Relaxed structures from a DFT study of an adlayer of SiCl on Si-terminated Mo3Si(110)

They can include metastable forms and reference structures, such as a clean host or a free molecule. Learned potentials proposed many of the starting structures, and made any amorphous part.

A slab (Cl8Mo48Si32), relaxed in rev-vdW-DF2 with the first 32 atoms held:
88
Lattice="11.9807 0 0 -3.9936 11.2955 0 0 0 25" pbc="T T F"
Si 5.99 0 6
Si 9.984 1.412 6
Si 1.997 2.824 6
Si 5.99 4.236 6
Si -1.997 5.648 6
Si 1.997 7.06 6
Si 5.99 8.472 6
Si -1.997 9.884 6
Mo 0.499 0.706 6.865
Mo 3.494 0.706 6.865
Mo -0.499 3.53 6.865
Mo 8.486 3.53 6.865
Mo 4.493 6.354 6.865
Mo 7.488 6.354 6.865
Mo 0.499 9.178 6.865
Mo 3.494 9.178 6.865
Mo 7.987 0.706 7.729
Mo 5.99 2.118 7.729
Mo 3.994 3.53 7.729
Mo 1.997 4.942 7.729
Mo 0 6.354 7.729
Mo -1.997 7.766 7.729
Mo 7.987 9.178 7.729
Mo 5.99 10.589 7.729
Mo 1.498 2.118 8.594
Mo 10.483 2.118 8.594
Mo 6.489 4.942 8.594
Mo 9.485 4.942 8.594
Mo 2.496 7.766 8.594
Mo 5.491 7.766 8.594
Mo -1.498 10.589 8.594
Mo 1.498 10.589 8.594
Si 4.008 1.418 9.447
Si 7.989 2.821 9.444
Si 0 4.234 9.423
Si 3.987 5.633 9.447
Si 7.989 7.065 9.432
Si 0.005 8.462 9.431
Si 3.987 9.883 9.433
Si 7.96 11.284 9.416
Mo 9.405 0.635 10.331
Mo 6.502 0.807 10.316
Mo 5.483 3.473 10.339
Mo 1.465 6.278 10.324
Mo -2.532 9.123 10.306
Mo 6.552 9.225 10.299
Mo 2.554 3.576 10.409
Mo -1.442 6.404 10.365
Mo 1.974 0.701 11.022
Mo -0.011 2.096 11.073
Mo 9.976 3.495 11.14
Mo 8.021 4.962 11.073
Mo 2.005 9.176 11.14
Mo 6.01 6.365 11.169
Mo 4.004 7.765 11.154
Mo -0.02 10.566 11.154
Mo 0.472 4.752 12.104
Mo -0.385 7.88 12.137
Mo 4.391 10.454 12.142
Mo 7.608 10.751 12.105
Mo 4.319 1.999 12.215
Mo 3.609 5.137 12.152
Mo 8.395 7.652 12.172
Mo 7.627 2.291 12.27
Si 6.02 0.07 12.664
Si 10.003 1.327 12.703
Si 5.947 4.18 12.746
Si 1.95 7.033 12.727
Si 6.041 8.604 12.71
Si -2.058 9.82 12.731
Si -1.894 5.615 12.761
Si 1.848 2.633 12.877
Si 3.393 0.269 13.77
Si 7.179 6.158 13.769
Si 8.363 4.079 13.904
Si 0.961 0.55 14.003
Si 7.974 0.638 14.095
Si 1.87 4.845 14.137
Si -1.958 7.692 14.075
Si 3.897 3.442 14.162
Cl 6.037 6.771 15.439
Cl 0.339 10.677 15.441
Cl 9.292 3.712 15.755
Cl 0.36 0.68 16.008
Cl 8.065 0.45 16.13
Cl 4.572 3.344 16.112
Cl 1.577 5.506 16.075
Cl -2.016 7.631 16.122

A slab (Cl8Mo48Si32), relaxed in rev-vdW-DF2 with the first 32 atoms held:
88
Lattice="11.9807 0 0 -3.9936 11.2955 0 0 0 25" pbc="T T F"
Si 5.99 0 6
Si 9.984 1.412 6
Si 1.997 2.824 6
Si 5.99 4.236 6
Si -1.997 5.648 6
Si 1.997 7.06 6
Si 5.99 8.472 6
Si -1.997 9.884 6
Mo 0.499 0.706 6.865
Mo 3.494 0.706 6.865
Mo -0.499 3.53 6.865
Mo 8.486 3.53 6.865
Mo 4.493 6.354 6.865
Mo 7.488 6.354 6.865
Mo 0.499 9.178 6.865
Mo 3.494 9.178 6.865
Mo 7.987 0.706 7.729
Mo 5.99 2.118 7.729
Mo 3.994 3.53 7.729
Mo 1.997 4.942 7.729
Mo 0 6.354 7.729
Mo -1.997 7.766 7.729
Mo 7.987 9.178 7.729
Mo 5.99 10.589 7.729
Mo 1.498 2.118 8.594
Mo 10.483 2.118 8.594
Mo 6.489 4.942 8.594
Mo 9.485 4.942 8.594
Mo 2.496 7.766 8.594
Mo 5.491 7.766 8.594
Mo -1.498 10.589 8.594
Mo 1.498 10.589 8.594
Si 0.011 0.005 9.422
Si 7.99 2.819 9.442
Si -0.001 4.229 9.433
Si 3.999 5.649 9.417
Si 8.005 7.093 9.428
Si 0.001 8.448 9.443
Si 3.981 9.876 9.443
Si 3.992 1.446 9.459
Mo 9.397 0.644 10.312
Mo 6.483 0.785 10.317
Mo 2.565 3.582 10.326
Mo 1.451 6.277 10.327
Mo -1.491 6.425 10.331
Mo 6.566 9.249 10.321
Mo 5.481 3.492 10.382
Mo -2.497 9.096 10.362
Mo 7.986 4.969 11.041
Mo 0.003 10.592 11.049
Mo 6.023 6.406 11.079
Mo 3.992 7.779 11.136
Mo 1.99 0.698 11.16
Mo -0.014 2.096 11.16
Mo 9.991 3.534 11.16
Mo 1.978 9.151 11.155
Mo 0.431 4.794 12.123
Mo 3.68 5.067 12.078
Mo 4.412 10.539 12.09
Mo 7.566 10.713 12.114
Mo 7.534 2.301 12.183
Mo -0.323 7.876 12.238
Mo 4.313 1.948 12.294
Mo 8.336 7.585 12.279
Si 6.026 0.046 12.705
Si 9.925 1.307 12.701
Si 1.98 2.906 12.727
Si -1.932 5.704 12.737
Si 2.067 6.927 12.709
Si 5.943 8.547 12.686
Si -2.019 9.774 12.765
Si 6.143 4.472 12.88
Si 8.941 3.669 13.72
Si 3.334 0.244 13.839
Si 0.621 9.534 13.852
Si 6.065 2.254 14.135
Si 4.093 3.819 14.122
Si 7.905 5.812 14.103
Si 0.073 6.246 14.095
Si 7.874 9.249 14.085
Cl 10.106 2.99 15.354
Cl 1.835 9.142 15.543
Cl 2.3 0.758 15.601
Cl 6.302 1.72 16.107
Cl 3.567 4.046 16.095
Cl 0.066 6.152 16.14
Cl 7.637 9.489 16.102
Cl 7.748 6.061 16.177

A slab (Cl10Mo48Si34), relaxed in rev-vdW-DF2 with the first 32 atoms held:
92
Lattice="11.9807 0 0 -3.9936 11.2955 0 0 0 25" pbc="T T F"
Si 5.99 0 6
Si 9.984 1.412 6
Si 1.997 2.824 6
Si 5.99 4.236 6
Si -1.997 5.648 6
Si 1.997 7.06 6
Si 5.99 8.472 6
Si -1.997 9.884 6
Mo 0.499 0.706 6.865
Mo 3.494 0.706 6.865
Mo -0.499 3.53 6.865
Mo 8.486 3.53 6.865
Mo 4.493 6.354 6.865
Mo 7.488 6.354 6.865
Mo 0.499 9.178 6.865
Mo 3.494 9.178 6.865
Mo 7.987 0.706 7.729
Mo 5.99 2.118 7.729
Mo 3.994 3.53 7.729
Mo 1.997 4.942 7.729
Mo 0 6.354 7.729
Mo -1.997 7.766 7.729
Mo 7.987 9.178 7.729
Mo 5.99 10.589 7.729
Mo 1.498 2.118 8.594
Mo 10.483 2.118 8.594
Mo 6.489 4.942 8.594
Mo 9.485 4.942 8.594
Mo 2.496 7.766 8.594
Mo 5.491 7.766 8.594
Mo -1.498 10.589 8.594
Mo 1.498 10.589 8.594
Si 3.988 1.408 9.439
Si 7.988 2.796 9.449
Si -0.001 4.249 9.432
Si 3.999 5.638 9.433
Si 7.979 7.074 9.434
Si -0.024 8.46 9.432
Si 4.009 9.9 9.427
Si 0.013 0.014 9.465
Mo 9.465 0.654 10.332
Mo 2.55 3.592 10.345
Mo 1.439 6.303 10.338
Mo -1.49 6.404 10.32
Mo -2.531 9.095 10.309
Mo 6.511 9.245 10.305
Mo 6.541 0.747 10.35
Mo 5.476 3.457 10.351
Mo 7.952 4.953 11.044
Mo 1.997 9.169 11.023
Mo 0.008 2.192 11.135
Mo 5.984 6.366 11.148
Mo 3.991 7.773 11.106
Mo -0.005 10.572 11.13
Mo 2 0.695 11.186
Mo 9.952 3.561 11.172
Mo 4.444 1.979 12.125
Mo 0.418 4.816 12.093
Mo 3.556 5.102 12.151
Mo 8.342 7.618 12.239
Mo -0.332 7.851 12.223
Mo 4.329 10.46 12.221
Mo 7.611 10.659 12.2
Mo 7.675 2.313 12.285
Si 9.999 1.327 12.697
Si 2.123 2.921 12.74
Si 5.932 4.217 12.75
Si -1.933 5.742 12.735
Si 2.068 7.095 12.73
Si 5.96 8.542 12.683
Si -1.974 9.761 12.669
Si 1.922 11.272 12.749
Si 0.443 1.225 13.494
Si 8.825 3.919 13.796
Si 0.731 9.422 13.85
Si 7.571 5.913 13.88
Si 3.146 8.997 13.879
Si 8.031 9.182 14.116
Si 7.947 0.587 14.175
Si 5.848 2.037 14.152
Si 2.122 5.097 14.211
Si 0.104 6.41 14.215
Cl 0.74 1.507 15.509
Cl 9.866 3.429 15.55
Cl -0.161 10.303 15.554
Cl 3.908 8.196 15.665
Cl 6.684 6.177 15.761
Cl 5.663 2.596 16.122
Cl -0.69 6.562 16.125
Cl 8.434 0.424 16.163
Cl 2.51 4.488 16.154
Cl 8.087 9.32 16.151

A slab (Cl10Mo48Si34), relaxed in rev-vdW-DF2 with the first 32 atoms held:
92
Lattice="11.9807 0 0 -3.9936 11.2955 0 0 0 25" pbc="T T F"
Si 5.99 0 6
Si 9.984 1.412 6
Si 1.997 2.824 6
Si 5.99 4.236 6
Si -1.997 5.648 6
Si 1.997 7.06 6
Si 5.99 8.472 6
Si -1.997 9.884 6
Mo 0.499 0.706 6.865
Mo 3.494 0.706 6.865
Mo -0.499 3.53 6.865
Mo 8.486 3.53 6.865
Mo 4.493 6.354 6.865
Mo 7.488 6.354 6.865
Mo 0.499 9.178 6.865
Mo 3.494 9.178 6.865
Mo 7.987 0.706 7.729
Mo 5.99 2.118 7.729
Mo 3.994 3.53 7.729
Mo 1.997 4.942 7.729
Mo 0 6.354 7.729
Mo -1.997 7.766 7.729
Mo 7.987 9.178 7.729
Mo 5.99 10.589 7.729
Mo 1.498 2.118 8.594
Mo 10.483 2.118 8.594
Mo 6.489 4.942 8.594
Mo 9.485 4.942 8.594
Mo 2.496 7.766 8.594
Mo 5.491 7.766 8.594
Mo -1.498 10.589 8.594
Mo 1.498 10.589 8.594
Si 3.998 1.448 9.449
Si 7.981 2.823 9.433
Si 0.004 4.226 9.428
Si 3.997 5.638 9.441
Si 7.997 7.096 9.435
Si 0.006 8.453 9.447
Si 3.992 9.885 9.432
Si 7.977 11.285 9.423
Mo 9.408 0.643 10.32
Mo 6.501 0.786 10.312
Mo 2.586 3.592 10.349
Mo 1.455 6.267 10.312
Mo -1.492 6.432 10.321
Mo -2.49 9.113 10.35
Mo 6.561 9.239 10.334
Mo 5.436 3.498 10.398
Mo 7.995 4.976 11.03
Mo 1.998 0.698 11.111
Mo -0.022 2.105 11.13
Mo 9.976 3.537 11.145
Mo 5.999 6.373 11.102
Mo 3.997 7.76 11.121
Mo 1.995 9.184 11.14
Mo 0.005 10.61 11.052
Mo 0.411 4.78 12.08
Mo 7.619 10.745 12.117
Mo 7.578 2.28 12.179
Mo 4.446 10.449 12.152
Mo 8.343 7.665 12.272
Mo -0.305 7.843 12.253
Mo 4.311 1.921 12.376
Mo 3.54 5.005 12.352
Si 6.054 0.032 12.706
Si 9.943 1.324 12.681
Si 1.936 2.795 12.668
Si -1.932 5.727 12.721
Si 2.071 7.045 12.65
Si 5.926 8.432 12.713
Si 6.138 4.401 12.797
Si -1.98 9.829 12.774
Si 8.834 3.758 13.745
Si 0.763 9.448 13.835
Si 3.491 0.15 13.963
Si 7.803 5.906 13.996
Si 6.203 2.111 14.178
Si 7.93 9.17 14.208
Si 5.878 10.456 14.196
Si 4.43 3.782 14.313
Si 1.762 5.015 14.266
Si 0.001 6.502 14.304
Cl 9.92 3.138 15.432
Cl 2.013 8.938 15.479
Cl 1.379 3.679 15.842
Cl 2.887 0.639 15.905
Cl 7.176 6.263 15.966
Cl 6.485 1.413 16.089
Cl -1.045 6.5 16.1
Cl -3.271 9.327 16.111
Cl 5.576 11.021 16.16
Cl 4.492 4.173 16.336

A slab (Cl10Mo48Si34), relaxed in rev-vdW-DF2 with the first 32 atoms held:
92
Lattice="11.9807 0 0 -3.9936 11.2955 0 0 0 25" pbc="T T F"
Si 5.99 0 6
Si 9.984 1.412 6
Si 1.997 2.824 6
Si 5.99 4.236 6
Si -1.997 5.648 6
Si 1.997 7.06 6
Si 5.99 8.472 6
Si -1.997 9.884 6
Mo 0.499 0.706 6.865
Mo 3.494 0.706 6.865
Mo -0.499 3.53 6.865
Mo 8.486 3.53 6.865
Mo 4.493 6.354 6.865
Mo 7.488 6.354 6.865
Mo 0.499 9.178 6.865
Mo 3.494 9.178 6.865
Mo 7.987 0.706 7.729
Mo 5.99 2.118 7.729
Mo 3.994 3.53 7.729
Mo 1.997 4.942 7.729
Mo 0 6.354 7.729
Mo -1.997 7.766 7.729
Mo 7.987 9.178 7.729
Mo 5.99 10.589 7.729
Mo 1.498 2.118 8.594
Mo 10.483 2.118 8.594
Mo 6.489 4.942 8.594
Mo 9.485 4.942 8.594
Mo 2.496 7.766 8.594
Mo 5.491 7.766 8.594
Mo -1.498 10.589 8.594
Mo 1.498 10.589 8.594
Si 3.988 1.422 9.433
Si 7.987 2.811 9.431
Si -0.001 4.263 9.449
Si 3.999 5.652 9.44
Si -0.015 8.455 9.427
Si 4.018 9.895 9.432
Si -3.985 11.281 9.434
Si 7.974 7.046 9.466
Mo 9.478 0.656 10.319
Mo 6.548 0.756 10.34
Mo 5.438 3.468 10.345
Mo 2.511 3.603 10.35
Mo 1.446 6.312 10.35
Mo -1.477 6.406 10.332
Mo -2.517 9.11 10.306
Mo 6.524 9.259 10.308
Mo 0.034 2.107 11.044
Mo 1.996 9.188 11.021
Mo 2.003 0.694 11.15
Mo 7.979 4.868 11.133
Mo 3.999 7.784 11.132
Mo 0.002 10.583 11.105
Mo 10.015 3.499 11.171
Mo 5.987 6.364 11.187
Mo 7.57 2.246 12.093
Mo 3.54 5.079 12.127
Mo 4.431 1.957 12.15
Mo 8.364 7.695 12.202
Mo -0.333 7.895 12.224
Mo 4.327 10.506 12.221
Mo 7.632 10.735 12.237
Mo 0.309 4.745 12.284
Si 9.922 1.319 12.735
Si 2.055 2.846 12.747
Si 5.863 4.14 12.741
Si -2.011 5.732 12.697
Si 2.07 7.082 12.746
Si 5.969 8.596 12.668
Si -1.964 9.813 12.684
Si 1.924 11.257 12.734
Si 7.546 5.832 13.495
Si -0.825 3.131 13.801
Si 3.276 8.925 13.844
Si 0.432 1.139 13.877
Si 0.863 9.346 13.884
Si 7.943 9.175 14.117
Si 7.885 0.649 14.212
Si 5.866 1.965 14.21
Si 2.134 5.031 14.155
Si 0.041 6.47 14.179
Cl 7.262 5.54 15.511
Cl 4.173 8.033 15.54
Cl 10.118 3.612 15.559
Cl 1.346 0.865 15.745
Cl 0.12 10.131 15.685
Cl 8.671 0.489 16.124
Cl 2.324 4.463 16.123
Cl 5.475 2.563 16.154
Cl -0.47 6.625 16.162
Cl 7.886 9.037 16.152

A slab (Cl10Mo48Si34), relaxed in rev-vdW-DF2 with the first 32 atoms held:
92
Lattice="11.9807 0 0 -3.9936 11.2955 0 0 0 25" pbc="T T F"
Si 5.99 0 6
Si 9.984 1.412 6
Si 1.997 2.824 6
Si 5.99 4.236 6
Si -1.997 5.648 6
Si 1.997 7.06 6
Si 5.99 8.472 6
Si -1.997 9.884 6
Mo 0.499 0.706 6.865
Mo 3.494 0.706 6.865
Mo -0.499 3.53 6.865
Mo 8.486 3.53 6.865
Mo 4.493 6.354 6.865
Mo 7.488 6.354 6.865
Mo 0.499 9.178 6.865
Mo 3.494 9.178 6.865
Mo 7.987 0.706 7.729
Mo 5.99 2.118 7.729
Mo 3.994 3.53 7.729
Mo 1.997 4.942 7.729
Mo 0 6.354 7.729
Mo -1.997 7.766 7.729
Mo 7.987 9.178 7.729
Mo 5.99 10.589 7.729
Mo 1.498 2.118 8.594
Mo 10.483 2.118 8.594
Mo 6.489 4.942 8.594
Mo 9.485 4.942 8.594
Mo 2.496 7.766 8.594
Mo 5.491 7.766 8.594
Mo -1.498 10.589 8.594
Mo 1.498 10.589 8.594
Si 0.011 0.009 9.442
Si 3.997 1.454 9.432
Si 7.989 2.801 9.436
Si -0.005 4.244 9.436
Si 3.992 5.648 9.438
Si 0.003 8.462 9.442
Si 3.997 9.889 9.428
Si 7.999 7.089 9.456
Mo 6.49 0.789 10.323
Mo 5.479 3.46 10.346
Mo 2.552 3.605 10.335
Mo 1.424 6.304 10.322
Mo -1.475 6.411 10.328
Mo 6.539 9.216 10.287
Mo 9.464 0.629 10.35
Mo -2.512 9.134 10.38
Mo 0.014 10.627 11.024
Mo 2.025 0.714 11.097
Mo -0.007 2.161 11.142
Mo 9.972 3.539 11.13
Mo 7.997 4.946 11.053
Mo 3.998 7.768 11.147
Mo 2.02 9.204 11.146
Mo 6.003 6.351 11.168
Mo 3.611 5.113 12.096
Mo 4.417 10.46 12.137
Mo 7.714 10.619 12.132
Mo 7.607 2.277 12.228
Mo 0.459 4.847 12.174
Mo -0.418 7.945 12.181
Mo 4.305 2.005 12.298
Mo 8.34 7.577 12.269
Si 6.034 0.102 12.727
Si 9.941 1.328 12.709
Si 1.959 2.859 12.687
Si 5.923 4.141 12.741
Si -1.929 5.677 12.738
Si 1.96 6.992 12.674
Si 5.989 8.565 12.702
Si -1.781 10.043 12.872
Si 0.166 1.235 13.543
Si 0.967 9.352 13.702
Si 7.093 6.027 13.771
Si 8.357 4.01 13.859
Si 3.878 0.185 14.066
Si 8.008 0.629 14.101
Si 1.894 4.84 14.241
Si -1.867 7.839 14.153
Si 8.198 9.372 14.156
Si 3.901 3.526 14.254
Cl 2.178 8.805 15.34
Cl 5.946 6.691 15.414
Cl 0.42 1.792 15.511
Cl 9.342 3.73 15.695
Cl 3.672 0.347 16.146
Cl 8.04 0.554 16.146
Cl 4.831 3.567 16.109
Cl -1.635 7.303 16.125
Cl 7.618 9.619 16.11
Cl 1.575 5.511 16.176

A slab (Cl12Mo48Si36), relaxed in rev-vdW-DF2 with the first 32 atoms held:
96
Lattice="11.9807 0 0 -3.9936 11.2955 0 0 0 25" pbc="T T F"
Si 5.99 0 6
Si 9.984 1.412 6
Si 1.997 2.824 6
Si 5.99 4.236 6
Si -1.997 5.648 6
Si 1.997 7.06 6
Si 5.99 8.472 6
Si -1.997 9.884 6
Mo 0.499 0.706 6.865
Mo 3.494 0.706 6.865
Mo -0.499 3.53 6.865
Mo 8.486 3.53 6.865
Mo 4.493 6.354 6.865
Mo 7.488 6.354 6.865
Mo 0.499 9.178 6.865
Mo 3.494 9.178 6.865
Mo 7.987 0.706 7.729
Mo 5.99 2.118 7.729
Mo 3.994 3.53 7.729
Mo 1.997 4.942 7.729
Mo 0 6.354 7.729
Mo -1.997 7.766 7.729
Mo 7.987 9.178 7.729
Mo 5.99 10.589 7.729
Mo 1.498 2.118 8.594
Mo 10.483 2.118 8.594
Mo 6.489 4.942 8.594
Mo 9.485 4.942 8.594
Mo 2.496 7.766 8.594
Mo 5.491 7.766 8.594
Mo -1.498 10.589 8.594
Mo 1.498 10.589 8.594
Si 4.006 1.439 9.444
Si 8.002 2.806 9.447
Si -0.011 4.215 9.441
Si 7.987 7.058 9.406
Si -0.022 8.453 9.448
Si 3.994 9.887 9.425
Si 11.975 0.003 9.453
Si 3.975 5.633 9.459
Mo 6.517 0.77 10.324
Mo 5.46 3.49 10.337
Mo 2.535 3.568 10.341
Mo 1.43 6.283 10.308
Mo -1.467 6.412 10.33
Mo -2.565 9.116 10.331
Mo 6.536 9.257 10.302
Mo 9.455 0.594 10.352
Mo 1.997 0.681 11.082
Mo 7.963 4.941 11.08
Mo 6.001 6.348 11.093
Mo 3.99 7.765 11.125
Mo 1.979 9.199 11.098
Mo -0.009 10.594 11.057
Mo 0.019 2.09 11.174
Mo 9.976 3.539 11.167
Mo 0.38 4.823 12.077
Mo 8.367 7.637 12.116
Mo 4.374 10.413 12.146
Mo 4.469 2.106 12.229
Mo 7.628 2.207 12.188
Mo 3.496 5.159 12.257
Mo -0.333 7.912 12.324
Mo 7.574 10.725 12.499
Si 1.983 7.123 12.64
Si 5.995 8.504 12.636
Si 5.984 0.005 12.733
Si 9.998 1.422 12.679
Si -1.965 5.769 12.74
Si -2.037 9.763 12.676
Si 2.017 2.919 12.767
Si 5.912 4.242 12.807
Si 3.288 0.437 13.695
Si 8.921 3.838 13.731
Si 4.527 6.85 13.783
Si 1.007 0.93 13.948
Si 0.26 9.628 14.073
Si 7.882 0.809 14.224
Si 2.007 5.042 14.258
Si 0.052 6.376 14.264
Si 8.047 8.784 14.32
Si 5.883 10.82 14.33
Si 7.1 4.902 14.738
Cl 4.336 1.984 14.862
Si 6.517 7.171 15.146
Cl 3.302 8.113 15.059
Cl 10.181 3.134 15.28
Cl 0.717 1.347 15.979
Cl -2.735 9.167 15.979
Cl 7.05 0.585 16.106
Cl -0.858 6.25 16.123
Cl 0.592 9.44 16.136
Cl 2.377 4.442 16.206
Cl 6.04 10.471 16.36
Cl 6.629 3.947 16.518
Cl 5.97 7.247 17.15

A slab (Cl12Mo48Si36), relaxed in rev-vdW-DF2 with the first 32 atoms held:
96
Lattice="11.9807 0 0 -3.9936 11.2955 0 0 0 25" pbc="T T F"
Si 5.99 0 6
Si 9.984 1.412 6
Si 1.997 2.824 6
Si 5.99 4.236 6
Si -1.997 5.648 6
Si 1.997 7.06 6
Si 5.99 8.472 6
Si -1.997 9.884 6
Mo 0.499 0.706 6.865
Mo 3.494 0.706 6.865
Mo -0.499 3.53 6.865
Mo 8.486 3.53 6.865
Mo 4.493 6.354 6.865
Mo 7.488 6.354 6.865
Mo 0.499 9.178 6.865
Mo 3.494 9.178 6.865
Mo 7.987 0.706 7.729
Mo 5.99 2.118 7.729
Mo 3.994 3.53 7.729
Mo 1.997 4.942 7.729
Mo 0 6.354 7.729
Mo -1.997 7.766 7.729
Mo 7.987 9.178 7.729
Mo 5.99 10.589 7.729
Mo 1.498 2.118 8.594
Mo 10.483 2.118 8.594
Mo 6.489 4.942 8.594
Mo 9.485 4.942 8.594
Mo 2.496 7.766 8.594
Mo 5.491 7.766 8.594
Mo -1.498 10.589 8.594
Mo 1.498 10.589 8.594
Si 3.994 1.432 9.422
Si -0.017 4.217 9.448
Si 3.978 5.628 9.449
Si 7.982 7.06 9.442
Si -0.017 8.449 9.439
Si 3.997 9.883 9.426
Si 7.995 2.802 9.464
Si 7.98 11.293 9.46
Mo 9.446 0.62 10.338
Mo 6.517 0.755 10.331
Mo 5.441 3.463 10.307
Mo 1.433 6.273 10.312
Mo -1.499 6.433 10.35
Mo -2.557 9.1 10.3
Mo 6.54 9.217 10.329
Mo 2.542 3.59 10.364
Mo 0.022 10.595 11.032
Mo 2.013 0.689 11.075
Mo 7.954 4.943 11.072
Mo 5.975 6.319 11.092
Mo 3.988 7.747 11.12
Mo 1.986 9.188 11.091
Mo 0.025 2.104 11.191
Mo 9.964 3.563 11.197
Mo 0.372 4.815 12.084
Mo 4.408 10.443 12.095
Mo 4.448 2.017 12.193
Mo 7.637 2.175 12.261
Mo 8.344 7.646 12.314
Mo -0.297 7.927 12.318
Mo 3.542 5.112 12.373
Mo 7.583 10.752 12.409
Si 1.978 7.061 12.619
Si -1.972 9.793 12.579
Si 10.01 1.443 12.685
Si 5.994 4.064 12.678
Si 6.023 8.51 12.703
Si 2.022 2.909 12.752
Si -1.947 5.765 12.755
Si 2.01 11.259 12.773
Si 3.165 0.464 13.721
Si 4.309 7.282 13.681
Si 8.651 3.881 13.78
Si 0.883 1.041 13.868
Si 0.354 9.73 14.046
Si 7.784 6.069 14.235
Si 8.327 9.167 14.229
Si 7.991 0.815 14.295
Si 1.909 4.943 14.272
Si 0.055 6.424 14.271
Si 5.866 10.755 14.276
Si 5.439 5.438 14.459
Cl 4.346 1.958 14.832
Cl 3.243 8.101 15.287
Cl 9.691 3.353 15.537
Cl 0.205 1.395 15.816
Cl -2.681 9.464 16.006
Cl 0.613 9.637 16.139
Cl 6.044 9.677 16.077
Cl 7.179 0.737 16.202
Cl 1.932 4.147 16.18
Cl -0.639 6.431 16.21
Cl 8.066 6.436 16.291
Cl 5.128 4.798 16.391

A slab (Cl13Mo48Si37), relaxed in rev-vdW-DF2 with the first 32 atoms held:
98
Lattice="11.9807 0 0 -3.9936 11.2955 0 0 0 25" pbc="T T F"
Si 5.99 0 6
Si 9.984 1.412 6
Si 1.997 2.824 6
Si 5.99 4.236 6
Si -1.997 5.648 6
Si 1.997 7.06 6
Si 5.99 8.472 6
Si -1.997 9.884 6
Mo 0.499 0.706 6.865
Mo 3.494 0.706 6.865
Mo -0.499 3.53 6.865
Mo 8.486 3.53 6.865
Mo 4.493 6.354 6.865
Mo 7.488 6.354 6.865
Mo 0.499 9.178 6.865
Mo 3.494 9.178 6.865
Mo 7.987 0.706 7.729
Mo 5.99 2.118 7.729
Mo 3.994 3.53 7.729
Mo 1.997 4.942 7.729
Mo 0 6.354 7.729
Mo -1.997 7.766 7.729
Mo 7.987 9.178 7.729
Mo 5.99 10.589 7.729
Mo 1.498 2.118 8.594
Mo 10.483 2.118 8.594
Mo 6.489 4.942 8.594
Mo 9.485 4.942 8.594
Mo 2.496 7.766 8.594
Mo 5.491 7.766 8.594
Mo -1.498 10.589 8.594
Mo 1.498 10.589 8.594
Si 11.968 0.004 9.443
Si 4.005 1.419 9.435
Si -0.01 4.224 9.43
Si 3.978 5.639 9.438
Si 7.992 7.058 9.438
Si -0.022 8.448 9.439
Si 4 9.889 9.424
Si 8.003 2.797 9.461
Mo 5.474 3.447 10.298
Mo 2.523 3.574 10.335
Mo 1.433 6.28 10.301
Mo -2.57 9.098 10.327
Mo 6.544 9.26 10.324
Mo 9.436 0.619 10.375
Mo 6.558 0.76 10.389
Mo -1.481 6.417 10.369
Mo -0.019 10.57 11.04
Mo 1.992 0.66 11.072
Mo 0.032 2.1 11.148
Mo 7.962 4.914 11.083
Mo 6.011 6.324 11.069
Mo 4.003 7.78 11.13
Mo 2.001 9.195 11.071
Mo 10.012 3.554 11.167
Mo 4.455 2.044 12.167
Mo 0.435 4.832 12.182
Mo 3.55 5.146 12.182
Mo 8.327 7.621 12.327
Mo -0.331 7.919 12.314
Mo 4.416 10.457 12.322
Mo 7.623 2.244 12.379
Mo 7.612 10.76 12.45
Si 1.983 7.121 12.602
Si 5.955 8.442 12.597
Si 10.004 1.368 12.663
Si 2.007 2.801 12.724
Si 5.838 4.233 12.682
Si -2.032 9.753 12.656
Si 1.857 11.153 12.734
Si -1.984 5.761 12.772
Si 3.237 0.432 13.65
Si 9.406 3.627 13.666
Si 4.397 6.848 13.719
Si 0.978 0.956 13.983
Si 2.146 4.714 14.12
Si 0.2 9.632 14.104
Si 7.501 0.592 14.211
Si -0.053 6.351 14.177
Si 8.059 9.065 14.347
Si 5.91 10.257 14.372
Si 7.236 4.004 14.469
Si 7.933 6.3 14.496
Cl 4.346 1.948 14.81
Cl 2.96 7.994 14.99
Si 6.13 7.658 15.191
Cl 10.451 3.192 15.409
Cl 0.944 1.431 16.035
Cl 2.593 4.487 16.106
Cl -2.884 9.423 16.094
Cl 6.98 0.314 16.167
Cl 0.024 6.371 16.214
Cl 0.363 9.605 16.2
Cl 6.059 11.095 16.262
Cl 6.693 3.599 16.42
Cl 8.902 6.196 16.357
Cl 5.514 7.672 17.171
